Relaxed crystal structures

LiMnSnO4 (Imma), relaxed in r2SCAN+U:
{"group": "Imma", "cell": {"a": 5.811, "b": 6.152, "c": 9.059}, "sites": [["Li", "4e", 0, 0.25, 0.6318], ["Mn", "4c", 0.25, 0.25, 0.25], ["Sn", "4a", 0, 0, 0], ["O", "8h", 0, 0.0378, 0.2326], ["O", "8i", 0.2346, 0.25, -0.0004]]}

MnO (I4cm), relaxed in r2SCAN+U:
{"group": "I4cm", "cell": {"a": 6.679, "c": 5.345}, "sites": [["Mn", "8c", 0.1508, 0.6508, 0], ["O", "8c", 0.149, 0.649, 0.3841]]}

MnO (Iba2), relaxed in r2SCAN+U:
{"group": "Iba2", "cell": {"a": 13.851, "b": 6.012, "c": 5.336}, "sites": [["Mn", "8c", 0.0708, 0.1713, 0], ["Mn", "8c", 0.1895, 0.3409, 0.5], ["O", "8c", 0.0713, 0.1671, 0.3884], ["O", "8c", 0.19, 0.334, 0.886]]}

MnO (Pmn21), relaxed in r2SCAN+U:
{"group": "Pmn2_1", "cell": {"a": 3.442, "b": 11.525, "c": 5.462}, "sites": [["Mn", "2a", 0, 0.0334, 0.372], ["O", "2a", 0, 0.0416, -0.0105], ["Mn", "2a", 0, 0.2202, -0.0057], ["O", "2a", 0, 0.2122, 0.3759], ["Mn", "2a", 0, 0.7112, -0.0037], ["O", "2a", 0, 0.704, 0.3729], ["Mn", "2a", 0, 0.5351, 0.4962], ["O", "2a", 0, 0.5422, 0.8724]]}

MnO (P-6m2), relaxed in r2SCAN+U:
{"group": "P-6m2", "cell": {"a": 3.127, "c": 25.978}, "sites": [["Mn", "2h", "1/3", "2/3", 0.0513], ["Mn", "2h", "1/3", "2/3", 0.1539], ["Mn", "2i", "2/3", "1/3", 0.2521], ["Mn", "2g", 0, 0, 0.3505], ["Mn", "2h", "1/3", "2/3", 0.4487], ["O", "1a", 0, 0, 0], ["O", "2i", "2/3", "1/3", 0.1026], ["O", "2g", 0, 0, 0.203], ["O", "2h", "1/3", "2/3", 0.3013], ["O", "2i", "2/3", "1/3", 0.3996], ["O", "1b", 0, 0, 0.5]]}
